Relaxed structures from a DFT study of these cases:
- bis(diethylamino)silane adsorbed on a full inhibitor layer of butanethiol (bound by BuSH → C4H9S* + ½ H2; 5.9 per nm²) on bare Mo(110)
- the reaction SiH2(NEt2)2 → C8H21N2Si* + H* (by C-H scission; SiH2(NEt2)2 = bis(diethylamino)silane) at a full inhibitor layer of butanethiol (bound by BuSH → C4H9S* + ½ H2; 5.9 per nm²) on bare Mo(110)
- the reaction SiH2(NEt2)2 → SiH(NEt2)2* + H* (SiH2(NEt2)2 = bis(diethylamino)silane) at a full inhibitor layer of butanethiol (bound by BuSH → C4H9S* + ½ H2; 5.9 per nm²) on bare Mo(110)
- the reaction [C4H9S]* + SiH2(NEt2)2 → NEt2* + [C4H9S]SiH2(NEt2) (SiH2(NEt2)2 = bis(diethylamino)silane) at a full inhibitor layer of butanethiol (bound by BuSH → C4H9S* + ½ H2; 5.9 per nm²) on bare Mo(110)
- bis(diethylamino)silane adsorbed on a full inhibitor layer of butanethiol (bound by BuSH → C4H9S* + ½ H2; 5.9 per nm²), less one molecule per cell, on bare Mo(110)
- the reaction SiH2(NEt2)2 → C8H21N2Si* + H* (by C-H scission; SiH2(NEt2)2 = bis(diethylamino)silane) at a full inhibitor layer of butanethiol (bound by BuSH → C4H9S* + ½ H2; 5.9 per nm²), less one molecule per cell, on bare Mo(110)
- the reaction [C4H9S]* + SiH2(NEt2)2 → NEt2* + [C4H9S]SiH2(NEt2) (SiH2(NEt2)2 = bis(diethylamino)silane) at a full inhibitor layer of butanethiol (bound by BuSH → C4H9S* + ½ H2; 5.9 per nm²), less one molecule per cell, on bare Mo(110)
- the reaction SiH2(NEt2)2 → SiH(NEt2)2* + H* (SiH2(NEt2)2 = bis(diethylamino)silane) at a full inhibitor layer of butanethiol (bound by BuSH → C4H9S* + ½ H2; 5.9 per nm²), less one molecule per cell, on bare Mo(110)

They can include metastable forms and reference structures, such as a clean host or a free molecule. Learned potentials proposed many of the starting structures, and made any amorphous part.

A slab (C40H94Mo88N2S8Si), relaxed in r2SCAN+rVV10 with the first 44 atoms held:
233
Lattice="12.9631 0 0 -6.1003 11.8623 0 0 0 32.5" pbc="T T F"
Mo 6.482 0 6
Mo 9.15 0.539 6
Mo 11.819 1.078 6
Mo 1.525 1.618 6
Mo 4.194 2.157 6
Mo 6.863 2.696 6
Mo 9.532 3.235 6
Mo -0.762 3.774 6
Mo 1.906 4.314 6
Mo 4.575 4.853 6
Mo 7.244 5.392 6
Mo -3.05 5.931 6
Mo -0.381 6.47 6
Mo 2.288 7.01 6
Mo 4.957 7.549 6
Mo 7.625 8.088 6
Mo -2.669 8.627 6
Mo 0 9.166 6
Mo 2.669 9.706 6
Mo 5.338 10.245 6
Mo -4.957 10.784 6
Mo -2.288 11.323 6
Mo 0 0 8.223
Mo 2.669 0.539 8.223
Mo 5.338 1.078 8.223
Mo 8.007 1.618 8.223
Mo 10.676 2.157 8.223
Mo 0.381 2.696 8.223
Mo 3.05 3.235 8.223
Mo 5.719 3.774 8.223
Mo 8.388 4.314 8.223
Mo -1.906 4.853 8.223
Mo 0.763 5.392 8.223
Mo 3.431 5.931 8.223
Mo 6.1 6.47 8.223
Mo 8.769 7.01 8.223
Mo -1.525 7.549 8.223
Mo 1.144 8.088 8.223
Mo 3.813 8.627 8.223
Mo 6.482 9.166 8.223
Mo -3.813 9.706 8.223
Mo -1.144 10.245 8.223
Mo 1.525 10.784 8.223
Mo 4.194 11.323 8.223
Mo 11.785 1.099 10.42
Mo 6.843 2.705 10.449
Mo 1.89 4.331 10.43
Mo 7.253 5.394 10.436
Mo -3.053 5.957 10.432
Mo 2.307 6.992 10.442
Mo 7.61 8.094 10.44
Mo -2.653 8.606 10.449
Mo 5.356 10.23 10.433
Mo -4.953 10.789 10.445
Mo -2.309 11.345 10.423
Mo 9.136 0.525 10.469
Mo 1.526 1.606 10.459
Mo 4.187 2.153 10.458
Mo 9.517 3.225 10.479
Mo -0.771 3.778 10.454
Mo 4.565 4.863 10.453
Mo -0.379 6.47 10.479
Mo 4.971 7.556 10.472
Mo 0.006 9.162 10.45
Mo 2.671 9.709 10.47
Mo 0.413 11.857 10.471
Mo -3.805 9.698 12.546
Mo 12.913 0.025 12.583
Mo 5.295 1.053 12.592
Mo 10.697 2.147 12.609
Mo 0.377 2.672 12.584
Mo 3.102 3.248 12.606
Mo 5.744 3.782 12.627
Mo 8.43 4.328 12.607
Mo -1.916 4.828 12.59
Mo 0.823 5.404 12.648
Mo 3.422 5.898 12.63
Mo 6.152 6.506 12.616
Mo 8.775 6.972 12.643
Mo 1.147 8.023 12.597
Mo 3.853 8.634 12.609
Mo -1.174 10.257 12.559
Mo 4.216 11.304 12.605
Mo 6.512 9.197 12.656
Mo 2.621 0.507 12.769
Mo 7.993 1.623 12.755
Mo -1.531 7.58 12.757
Mo 1.465 10.727 12.76
S -4.895 10.913 14.35
S 8.897 0.094 14.394
S 3.873 1.843 14.392
S -0.444 4.134 14.378
S 4.655 7.134 14.446
S 0.069 9.273 14.357
S 7.242 3.32 14.513
S -2.886 6.753 14.679
H -2.837 8.964 15.708
H 4.344 5.174 15.775
H 7.607 5.306 15.797
H 9.006 4.233 15.909
C 7.915 4.27 15.971
H -0.148 5.822 16.036
C 4.126 6.225 15.988
C -3.22 7.988 16.025
C -0.352 4.752 16.122
H 3.041 6.352 16.056
H 8.654 8.057 16.092
C 8.964 0.178 16.23
H 0.906 0.483 16.228
C 3.721 2.013 16.226
C 0.135 9.626 16.178
H 0.358 10.693 16.235
C -4.965 11.277 16.168
H 10.987 0.901 16.284
H 9.77 2.162 16.298
H 3.999 3.051 16.437
H 2.661 1.89 16.46
H 1.673 4.146 16.465
H -1.357 4.626 16.533
H 2.134 8.904 16.506
H -0.882 9.47 16.545
H 5.971 10.627 16.464
H 7.963 0.462 16.567
H 3.085 11.024 16.571
H -3.958 11.098 16.557
H 4.329 0.017 16.729
H 5.639 1.183 16.671
C 10.008 1.17 16.699
H 7.17 9.373 16.695
H 0.474 2.945 16.917
C 0.69 4.021 16.934
H 0.881 7.731 16.867
C 1.136 8.795 16.949
C 6.967 10.433 16.883
C 4.598 1.048 16.988
H 5.92 6.656 17.095
C 4.833 6.714 17.237
H -1.53 7.425 17.238
H 6.283 3.731 17.251
C 7.379 3.709 17.271
C -2.622 7.494 17.33
H 7.66 2.653 17.361
H 4.599 7.772 17.399
H -2.97 6.468 17.509
C 10.064 1.214 18.222
H 10.743 3.263 18.326
H 4.715 4.844 18.284
C 0.727 4.522 18.376
H 7.562 5.519 18.417
H 1.072 5.562 18.375
C 1.142 9.224 18.416
H -2.597 9.373 18.386
C 6.977 10.689 18.388
C 4.472 1.268 18.493
H -0.93 2.08 18.488
C 7.887 4.475 18.489
H 8.982 4.5 18.468
H 3.32 5.871 18.498
C 4.413 5.885 18.451
C -2.983 8.356 18.533
H 1.428 10.281 18.475
H 10.371 0.232 18.597
H 9.052 1.377 18.615
H -4.074 8.452 18.588
H 6.634 11.711 18.587
H 4.692 2.318 18.717
H 3.43 1.106 18.793
C 10.995 2.29 18.754
H -0.29 4.546 18.782
H 0.117 9.169 18.801
H 5.077 9.738 18.82
H -4.954 10.639 18.754
H 2.632 3.615 18.871
H 3.084 8.428 18.913
H 6.468 8.665 18.928
H 6.437 0.532 19.028
C 6.122 9.679 19.136
H -0.938 11.179 19.125
C 5.391 0.371 19.303
H 1.236 2.652 19.345
C 1.619 3.675 19.271
H 1.75 7.355 19.334
C 2.063 8.401 19.298
H 10.933 2.375 19.842
H 6.327 3.799 19.839
C 7.418 3.863 19.802
C 4.965 6.368 19.786
H 6.056 6.397 19.783
H -1.367 7.658 19.806
C -2.454 7.776 19.839
H 7.811 2.85 19.924
H -2.884 6.788 20.025
H 4.61 7.372 20.023
H 6.15 9.826 20.217
H 1.681 4.082 20.284
H 2.081 8.784 20.32
H 5.301 0.559 20.375
H 3.553 10.907 20.385
H 4.655 5.705 20.598
H 11.757 0.102 20.742
H 7.743 4.454 20.661
H -2.693 8.413 20.693
H 7.975 0.697 21.139
H -0.155 9.914 21.159
Si 2.957 11.619 21.542
H -0.725 1.451 21.741
C 11.767 0.46 21.774
N 10.392 0.585 22.232
H 9.336 3.129 22.204
C -0.169 9.684 22.226
H 0.128 8.641 22.348
H -5.425 11.337 22.252
H 11.078 3.263 22.458
H 3.745 9.182 22.463
H -1.196 9.782 22.585
H 6.095 10.375 22.616
N 2.155 10.521 22.582
C 6.513 11.385 22.628
H 0.434 11.659 22.815
C 10.138 2.962 22.925
C 0.76 10.629 22.982
H 2.268 8.485 23.086
C 2.892 9.386 23.122
C 10.172 1.497 23.347
H 6.553 11.717 23.668
H 9.223 1.232 23.827
H 9.971 3.614 23.786
H 10.943 1.344 24.113
H 0.67 10.45 24.062
C 3.398 9.615 24.542
H 4.074 10.472 24.566
H 3.936 8.739 24.911
H 2.573 9.814 25.228

A slab (C32H72Mo88S8), relaxed in r2SCAN+rVV10 with the first 44 atoms held:
200
Lattice="12.9631 0 0 -6.1003 11.8623 0 0 0 27.5" pbc="T T F"
Mo 6.482 0 6
Mo 9.15 0.539 6
Mo 11.819 1.078 6
Mo 1.525 1.618 6
Mo 4.194 2.157 6
Mo 6.863 2.696 6
Mo 9.532 3.235 6
Mo -0.762 3.774 6
Mo 1.906 4.314 6
Mo 4.575 4.853 6
Mo 7.244 5.392 6
Mo -3.05 5.931 6
Mo -0.381 6.47 6
Mo 2.288 7.01 6
Mo 4.957 7.549 6
Mo 7.625 8.088 6
Mo -2.669 8.627 6
Mo 0 9.166 6
Mo 2.669 9.706 6
Mo 5.338 10.245 6
Mo -4.957 10.784 6
Mo -2.288 11.323 6
Mo 0 0 8.223
Mo 2.669 0.539 8.223
Mo 5.338 1.078 8.223
Mo 8.007 1.618 8.223
Mo 10.676 2.157 8.223
Mo 0.381 2.696 8.223
Mo 3.05 3.235 8.223
Mo 5.719 3.774 8.223
Mo 8.388 4.314 8.223
Mo -1.906 4.853 8.223
Mo 0.763 5.392 8.223
Mo 3.431 5.931 8.223
Mo 6.1 6.47 8.223
Mo 8.769 7.01 8.223
Mo -1.525 7.549 8.223
Mo 1.144 8.088 8.223
Mo 3.813 8.627 8.223
Mo 6.482 9.166 8.223
Mo -3.813 9.706 8.223
Mo -1.144 10.245 8.223
Mo 1.525 10.784 8.223
Mo 4.194 11.323 8.223
Mo 11.799 1.098 10.448
Mo -0.764 3.751 10.447
Mo 1.888 4.323 10.434
Mo 7.26 5.399 10.447
Mo 2.316 7.005 10.432
Mo 7.611 8.104 10.423
Mo -2.634 8.601 10.421
Mo -0.001 9.161 10.45
Mo 2.655 9.72 10.446
Mo 5.348 10.232 10.43
Mo -4.961 10.787 10.439
Mo -2.309 11.345 10.423
Mo 6.505 0.01 10.483
Mo 9.14 0.527 10.46
Mo 1.538 1.619 10.47
Mo 4.18 2.152 10.468
Mo 6.848 2.718 10.456
Mo 9.508 3.225 10.499
Mo 4.559 4.859 10.456
Mo -3.029 5.936 10.459
Mo -0.371 6.467 10.467
Mo 4.97 7.554 10.459
Mo 12.931 0.005 12.549
Mo -3.789 9.688 12.533
Mo 5.275 1.053 12.604
Mo 3.046 3.244 12.647
Mo 5.739 3.8 12.59
Mo -1.893 4.878 12.588
Mo 0.799 5.407 12.573
Mo 3.422 5.898 12.627
Mo 6.138 6.502 12.598
Mo 8.768 7.027 12.588
Mo 1.172 8.036 12.584
Mo 3.861 8.644 12.581
Mo -1.18 10.257 12.562
Mo 4.191 11.302 12.587
Mo 2.608 0.497 12.747
Mo 10.712 2.157 12.68
Mo 0.344 2.743 12.665
Mo 8.424 4.364 12.676
Mo 6.51 9.197 12.682
Mo 1.466 10.727 12.74
Mo 7.986 1.642 12.782
Mo -1.486 7.572 12.792
S -5.024 10.617 14.343
S 8.86 0.09 14.39
S 3.8 1.807 14.423
S 7.226 3.266 14.449
S -2.84 6.231 14.407
S 4.602 7.237 14.391
S -0.049 9.142 14.355
S -0.986 2.783 14.741
H 11.647 0.52 15.58
H 2.76 6.928 15.835
H 0.326 1.1 15.856
C 12.235 1.374 15.928
H 7.258 8.206 15.929
H 4.012 4.771 16.012
C 3.833 6.904 16.04
C -4.857 10.163 16.144
C 8.6 0.042 16.205
H 2.255 1.818 16.241
C 3.346 1.752 16.215
H 8.822 3.13 16.205
C 7.802 3.523 16.186
C -3.009 6.56 16.239
C -0.264 9.266 16.201
H -3.821 9.826 16.227
H 7.518 0.101 16.341
H 7.841 4.605 16.334
H -1.346 9.347 16.335
H -2.526 11.493 16.329
H 8.873 6.626 16.386
H -2.585 7.554 16.403
H 2.658 9.772 16.374
H 0.02 7.159 16.486
H 6.118 9.411 16.499
H 0.181 10.22 16.494
H 9.054 0.948 16.611
H 3.755 2.666 16.649
C 7.157 9.074 16.594
C 4.245 5.602 16.688
H 4.098 7.76 16.667
H 4.157 10.627 16.659
H -4.981 11.08 16.723
H 6.661 1.832 16.822
H 10.329 4.512 16.753
H 5.33 5.592 16.836
C 3.079 10.665 16.848
C 3.869 0.513 16.906
H 4.965 0.522 16.897
H 1.407 8.13 16.928
C 0.315 8.098 16.97
C -2.394 5.506 17.138
H -1.303 5.57 17.108
C 6.897 2.834 17.189
H 5.944 3.365 17.245
C 11.868 1.786 17.343
H 10.812 2.085 17.375
H -0.525 2.679 17.627
H 2.464 5.224 17.829
H 6.926 6.589 17.908
C 3.516 5.458 18.026
C 7.462 8.68 18.041
H 5.488 11.63 18.036
H 8.536 8.472 18.13
H 2.268 0.437 18.336
C 3.362 0.405 18.341
C 2.795 10.677 18.348
H 0.215 0.416 18.353
C 12.114 0.673 18.359
H 5.606 7.623 18.442
H -1.242 8.072 18.441
C -0.148 8.111 18.424
H 8.542 2.314 18.462
H 3.517 6.432 18.527
C 6.683 7.463 18.517
H -2.603 10.113 18.504
H 1.711 10.622 18.504
C 7.531 2.725 18.572
H 4.079 3.43 18.561
H 8.962 5.589 18.554
C 10.056 5.641 18.572
H 3.188 8.58 18.709
H 7.266 9.536 18.698
H 0.263 6.011 18.767
H 3.107 11.643 18.762
H 3.684 1.284 18.909
H 0.121 9.068 18.883
H 7.659 3.724 19.004
C 4.111 4.436 18.98
H -2.664 6.635 18.964
H 4.57 9.632 19.014
C -2.266 11.004 19.04
H 6.599 0.845 19.097
C 3.483 9.554 19.105
H -1.175 10.967 19.082
H 10.32 3.576 19.157
H 5.156 4.671 19.202
C 0.425 6.974 19.256
H 1.501 7.091 19.394
C 6.735 1.842 19.524
C 10.595 4.57 19.509
H -1.279 4.604 19.57
H 6.916 7.22 19.556
H 5.745 2.256 19.719
C 11.697 1.035 19.778
H 10.632 1.278 19.829
H 3.565 4.413 19.926
H -0.717 1.908 20.138
H -2.642 10.941 20.063
H -0.037 6.931 20.244
H 3.234 9.572 20.168
H 11.883 0.211 20.47
H 7.244 1.727 20.483
H 10.2 4.688 20.52

A slab (C40H94Mo88N2S8Si), relaxed in r2SCAN+rVV10 with the first 44 atoms held:
233
Lattice="12.9631 0 0 -6.1003 11.8623 0 0 0 32.5" pbc="T T F"
Mo 6.482 0 6
Mo 9.15 0.539 6
Mo 11.819 1.078 6
Mo 1.525 1.618 6
Mo 4.194 2.157 6
Mo 6.863 2.696 6
Mo 9.532 3.235 6
Mo -0.762 3.774 6
Mo 1.906 4.314 6
Mo 4.575 4.853 6
Mo 7.244 5.392 6
Mo -3.05 5.931 6
Mo -0.381 6.47 6
Mo 2.288 7.01 6
Mo 4.957 7.549 6
Mo 7.625 8.088 6
Mo -2.669 8.627 6
Mo 0 9.166 6
Mo 2.669 9.706 6
Mo 5.338 10.245 6
Mo -4.957 10.784 6
Mo -2.288 11.323 6
Mo 0 0 8.223
Mo 2.669 0.539 8.223
Mo 5.338 1.078 8.223
Mo 8.007 1.618 8.223
Mo 10.676 2.157 8.223
Mo 0.381 2.696 8.223
Mo 3.05 3.235 8.223
Mo 5.719 3.774 8.223
Mo 8.388 4.314 8.223
Mo -1.906 4.853 8.223
Mo 0.763 5.392 8.223
Mo 3.431 5.931 8.223
Mo 6.1 6.47 8.223
Mo 8.769 7.01 8.223
Mo -1.525 7.549 8.223
Mo 1.144 8.088 8.223
Mo 3.813 8.627 8.223
Mo 6.482 9.166 8.223
Mo -3.813 9.706 8.223
Mo -1.144 10.245 8.223
Mo 1.525 10.784 8.223
Mo 4.194 11.323 8.223
Mo 11.809 1.094 10.407
Mo 4.574 4.854 10.44
Mo 7.251 5.389 10.444
Mo 2.314 7.003 10.415
Mo 4.985 7.565 10.449
Mo 7.611 8.103 10.431
Mo -2.663 8.611 10.444
Mo -0.004 9.166 10.426
Mo 2.652 9.717 10.441
Mo 5.339 10.237 10.45
Mo -4.959 10.788 10.445
Mo -2.316 11.358 10.409
Mo 6.502 0.002 10.465
Mo 9.119 0.513 10.463
Mo 1.528 1.642 10.513
Mo 4.185 2.155 10.478
Mo 6.851 2.703 10.456
Mo 9.517 3.238 10.458
Mo -0.757 3.779 10.507
Mo 1.888 4.329 10.462
Mo -3.029 5.945 10.452
Mo -0.39 6.48 10.475
Mo 10.635 2.094 12.52
Mo -3.795 9.68 12.546
Mo -1.174 10.261 12.506
Mo 12.908 0.019 12.557
Mo 5.305 1.051 12.594
Mo 5.752 3.793 12.647
Mo 8.396 4.302 12.593
Mo 0.864 5.321 12.634
Mo 3.53 5.92 12.564
Mo 6.158 6.483 12.591
Mo 8.804 6.972 12.595
Mo 1.248 8.035 12.59
Mo 3.881 8.629 12.569
Mo 4.19 11.329 12.637
Mo 3.116 3.238 12.698
Mo -1.899 4.84 12.702
Mo -1.488 7.569 12.743
Mo 1.463 10.722 12.745
Mo 2.591 0.47 12.759
Mo 8.005 1.576 12.767
Mo 0.356 2.756 12.768
Mo 6.53 9.22 12.752
H 1.986 6.566 13.595
S -0.07 9.16 14.274
S 3.856 1.692 14.42
S 5.249 7.957 14.431
S -5.004 10.86 14.382
S 8.77 0.021 14.526
S -1.478 3.099 14.458
S 7.214 3.334 14.549
C 1.439 4.146 14.626
S -2.843 6.554 14.556
H 2.544 4.119 14.703
H 1.131 3.14 14.972
H 0.879 6.173 15.268
H 4.203 4.835 15.518
C 0.949 5.168 15.697
H 7.221 5.398 15.745
H 9.667 2.543 15.929
H 8.79 4.595 15.905
H -3.251 8.523 15.889
H 4.966 9.81 15.866
C 10.75 2.476 16.045
C 7.709 4.444 15.969
H -0.072 4.898 15.966
H 2.773 6.84 15.989
C -0.446 9.442 16.039
H 0.649 0.632 16.053
H 11.038 1.425 16.105
C -3.362 7.456 16.099
C 4.987 8.741 16.09
H -0.462 10.53 16.136
C -5.401 11.404 16.134
C 3.519 1.878 16.23
H 8.53 7.249 16.173
H -1.466 9.088 16.179
C 8.247 0.11 16.333
H 6.549 11.038 16.321
H 2.555 1.41 16.422
H 3.401 2.948 16.393
H 3.974 8.446 16.369
H 1.171 11.492 16.378
H 8.094 1.179 16.491
C 4.229 5.333 16.491
H 5.098 5.987 16.471
H 5.595 1.623 16.714
H 1.542 9.079 16.748
C 2.957 6.113 16.79
H -1.823 4.378 16.869
N 1.761 5.295 16.924
H 0.468 7.706 16.925
H -3.406 11.209 16.91
C 0.514 8.798 17.002
H 6.943 8.834 16.97
H 4.611 0.214 17.053
C 4.62 1.308 17.1
H -0.59 3.183 17.199
C -1.672 3.337 17.163
H -1.554 7.139 17.243
H 6.134 7.31 17.218
C 5.97 8.389 17.184
C -4.429 10.948 17.2
H 4.126 11.719 17.167
H 6.222 3.644 17.29
C 7.287 3.882 17.311
H 4.395 4.576 17.259
C -2.634 6.992 17.342
H -4.446 9.86 17.281
H 3.106 10.305 17.31
H -2.774 5.914 17.449
C 3.1 11.395 17.37
H 7.807 2.936 17.5
H 3.098 6.687 17.716
H 7.003 5.773 18.278
H 1.356 0.804 18.449
H 1.368 3.152 18.393
Si 1.235 4.647 18.426
H 8.626 5.14 18.423
C 0.172 9.25 18.413
C 4.442 1.765 18.543
H 9.649 2.866 18.476
C 7.572 4.854 18.45
H -2.959 8.758 18.516
C 5.434 8.867 18.529
H 5.319 9.953 18.49
H 0.267 10.338 18.457
H 4.518 2.856 18.574
C 10.712 3.11 18.557
H 8.716 7.581 18.619
C -3.157 7.685 18.593
H -0.881 9.036 18.614
C -4.766 11.576 18.553
H 11.509 1.109 18.748
H -0.193 4.979 18.653
H 4.421 8.466 18.657
H 8.856 1.065 18.834
H -5.8 11.326 18.817
C 2.68 11.838 18.776
H 3.425 1.534 18.87
H 1.621 11.613 18.905
H 10.763 4.048 19.119
H 6.467 1.464 19.226
H 3.928 4.746 19.244
H 2.098 8.742 19.243
C 11.453 2.032 19.329
H -2.789 11.219 19.379
H 5.416 0.072 19.482
C 5.455 1.163 19.5
H -0.484 2.348 19.531
H 0.88 7.512 19.466
C 1.039 8.59 19.461
C 6.277 8.484 19.734
H 7.286 8.89 19.656
C -3.835 11.142 19.68
C 7.238 4.293 19.823
N 2.01 5.27 19.845
H 6.362 7.398 19.829
H 6.191 3.99 19.876
C -2.564 7.144 19.886
H -1.475 7.229 19.885
C 3.44 11.218 19.944
H 4.511 11.411 19.892
H 7.846 3.412 20.049
H -2.811 6.087 20.018
H -4.012 10.106 19.973
H 3.303 10.139 19.988
C 3.393 4.942 20.176
H 10.973 1.806 20.282
H 5.279 1.481 20.529
H 0.838 8.978 20.462
H 7.415 5.03 20.61
H 3.886 5.819 20.616
H -3.973 11.763 20.569
H 3.071 2.862 20.699
H 0.198 5.865 20.679
H 5.837 8.867 20.658
H -2.942 7.685 20.757
H 3.078 11.635 20.888
C 1.162 5.487 21.026
C 3.543 3.752 21.119
H 4.597 3.533 21.296
H 0.943 4.54 21.544
H 2.078 7.385 21.542
C 1.752 6.468 22.031
H 3.085 3.949 22.089
H 2.607 6.049 22.563
H 0.998 6.725 22.777

A slab (C40H94Mo88N2S8Si), relaxed in r2SCAN+rVV10 with the first 44 atoms held:
233
Lattice="12.9631 0 0 -6.1003 11.8623 0 0 0 32.5" pbc="T T F"
Mo 6.482 0 6
Mo 9.15 0.539 6
Mo 11.819 1.078 6
Mo 1.525 1.618 6
Mo 4.194 2.157 6
Mo 6.863 2.696 6
Mo 9.532 3.235 6
Mo -0.762 3.774 6
Mo 1.906 4.314 6
Mo 4.575 4.853 6
Mo 7.244 5.392 6
Mo -3.05 5.931 6
Mo -0.381 6.47 6
Mo 2.288 7.01 6
Mo 4.957 7.549 6
Mo 7.625 8.088 6
Mo -2.669 8.627 6
Mo 0 9.166 6
Mo 2.669 9.706 6
Mo 5.338 10.245 6
Mo -4.957 10.784 6
Mo -2.288 11.323 6
Mo 0 0 8.223
Mo 2.669 0.539 8.223
Mo 5.338 1.078 8.223
Mo 8.007 1.618 8.223
Mo 10.676 2.157 8.223
Mo 0.381 2.696 8.223
Mo 3.05 3.235 8.223
Mo 5.719 3.774 8.223
Mo 8.388 4.314 8.223
Mo -1.906 4.853 8.223
Mo 0.763 5.392 8.223
Mo 3.431 5.931 8.223
Mo 6.1 6.47 8.223
Mo 8.769 7.01 8.223
Mo -1.525 7.549 8.223
Mo 1.144 8.088 8.223
Mo 3.813 8.627 8.223
Mo 6.482 9.166 8.223
Mo -3.813 9.706 8.223
Mo -1.144 10.245 8.223
Mo 1.525 10.784 8.223
Mo 4.194 11.323 8.223
Mo 11.804 1.078 10.438
Mo 1.53 1.605 10.444
Mo 4.196 2.167 10.439
Mo 6.847 2.73 10.444
Mo 1.87 4.338 10.422
Mo -3.061 5.951 10.444
Mo 7.614 8.091 10.44
Mo -2.664 8.624 10.444
Mo 2.663 9.707 10.448
Mo 5.351 10.234 10.428
Mo -2.309 11.338 10.417
Mo 0.402 11.844 10.439
Mo 9.147 0.535 10.456
Mo 9.553 3.248 10.487
Mo -0.775 3.768 10.458
Mo 4.558 4.855 10.458
Mo 7.231 5.376 10.468
Mo -0.421 6.464 10.477
Mo 2.275 6.998 10.479
Mo 4.959 7.535 10.487
Mo 0.011 9.172 10.451
Mo -4.942 10.79 10.457
Mo 5.353 1.022 12.539
Mo 3.058 3.202 12.543
Mo 8.009 1.619 12.564
Mo 0.411 2.67 12.552
Mo 6.076 6.447 12.636
Mo 8.766 7.002 12.587
Mo 1.133 8.08 12.586
Mo 3.883 8.614 12.629
Mo 6.522 9.178 12.624
Mo -3.789 9.708 12.601
Mo -1.119 10.231 12.551
Mo 4.248 11.29 12.582
Mo 6.875 11.823 12.601
Mo 2.683 0.532 12.709
Mo 10.652 2.111 12.707
Mo 5.733 3.758 12.748
Mo 8.369 4.32 12.658
Mo -1.891 4.862 12.73
Mo 0.843 5.322 12.699
Mo 3.347 5.875 12.67
Mo -1.502 7.551 12.668
Mo 1.546 10.816 12.776
H 2.691 7.609 13.642
S 9.056 0.439 14.381
S 4.158 2.13 14.359
S -1.057 3.337 14.404
S -2.817 6.463 14.496
S 5.404 8.084 14.471
S 0.154 9.611 14.475
S -4.672 11.119 14.474
S 7.254 3.653 14.726
C 1.958 5.411 14.718
H 3.055 5.647 14.827
H 1.895 4.367 15.051
H 1.186 7.328 15.393
H 0.146 5.95 15.71
C 1.189 6.283 15.716
H 7.726 5.776 15.825
H 5.815 10.061 15.762
H 1.549 1.161 15.903
H 10.094 3.227 15.903
H -2.665 8.42 15.856
H -1.575 10.313 15.936
H -0.234 11.454 15.932
C 1.943 0.149 16.034
H 3.03 0.185 15.984
H 4.482 3.789 15.996
C -2.321 7.398 16.04
C -0.489 10.397 16.033
C 4.078 2.782 16.102
C 11.161 3.372 16.082
C 7.154 4.892 16.113
H -1.231 7.391 16.057
C 5.545 9.044 16.057
H 7.585 0.642 16.224
C 8.677 0.648 16.192
H 6.107 5.184 16.211
H 3.012 2.864 16.329
H 9.001 1.66 16.437
H -1.645 4.391 16.43
H 3.263 7.348 16.379
H 4.524 9.059 16.439
H 11.59 1.355 16.686
H 7.524 8.704 16.826
H 2.895 10.477 16.796
H 5.868 1.911 16.903
C -1.21 2.376 17.05
H -0.126 2.519 17.106
N 1.674 6.238 17.105
H 6.423 7.368 17.079
C 6.49 8.459 17.087
C 3.169 11.483 17.131
H 4.263 11.525 17.105
H 4.421 0.971 17.191
C 4.808 1.99 17.164
H 8.766 4.08 17.269
H 4.275 5.317 17.301
H -2.746 5.732 17.336
C -2.91 6.813 17.309
C 2.91 6.97 17.344
H 8.971 6.963 17.302
C -0.016 9.801 17.343
H -5.719 11.301 17.315
C -4.628 11.389 17.327
C 7.687 4.226 17.375
H -0.211 8.727 17.359
H 1.065 9.913 17.448
H -4.226 10.372 17.42
H 7.261 3.22 17.46
H -0.441 5.105 17.808
C 3.998 6.125 17.977
H 2.716 7.856 17.969
H 1.472 3.7 18.115
Si 0.994 5.115 18.196
H 4.884 6.717 18.19
H 10.044 2.45 18.338
H -1.817 10.442 18.32
H 2.987 0.559 18.43
C 11.127 2.567 18.429
H -1.206 7.418 18.445
H -0.501 11.574 18.415
C 1.919 0.366 18.523
H 1.435 1.346 18.47
C 4.633 2.666 18.527
H 5.151 3.625 18.5
C 6.129 8.992 18.474
H 6.184 10.084 18.461
C -0.736 10.511 18.487
H 1.573 11.716 18.547
H 7.889 5.961 18.62
C -2.293 7.435 18.559
H -2.58 8.49 18.616
C 2.666 11.722 18.557
H 3.574 2.908 18.666
H -1.678 3.603 18.748
C 7.42 4.979 18.671
H 5.078 8.758 18.669
H 6.348 5.167 18.777
H 9.05 0.865 18.879
H 3.659 5.678 18.913
H 11.653 0.586 19.126
H 2.876 9.691 19.291
H 0.983 7.523 19.448
H 8.048 8.576 19.393
C 11.669 1.618 19.486
H 6.155 1.527 19.595
C 6.985 8.451 19.608
C 3.172 10.706 19.569
H 4.26 10.722 19.64
H -0.261 1.861 19.74
C 5.123 1.866 19.727
H 9.008 4.063 19.829
N 1.305 5.519 19.834
H -2.282 5.694 19.84
H 6.799 7.388 19.768
H 4.508 0.981 19.901
C 7.931 4.228 19.893
C -2.64 6.727 19.86
C -0.403 10.027 19.89
C -4.436 11.582 19.877
H 7.451 3.251 19.977
H 9.251 6.706 20.049
H -3.864 10.655 19.98
H -5.489 11.336 20.021
H -0.736 9.003 20.051
H 0.671 10.059 20.074
H 1.713 3.55 20.322
C 1.115 6.877 20.321
H 11.081 1.66 20.406
H 6.774 8.969 20.546
H 5.089 2.475 20.633
H 3.214 7.359 20.606
H -0.887 10.655 20.642
H 2.773 10.91 20.565
H 1.964 0.385 20.691
H -2.167 7.223 20.712
C 1.502 4.488 20.843
H 7.734 4.777 20.817
H 0.186 6.962 20.904
H -0.59 4.053 21.198
C 2.274 7.403 21.161
H 2.396 4.712 21.44
H 2.089 8.442 21.44
C 0.308 4.291 21.773
H 2.396 6.833 22.083
H 0.104 5.186 22.363
H 0.497 3.471 22.47
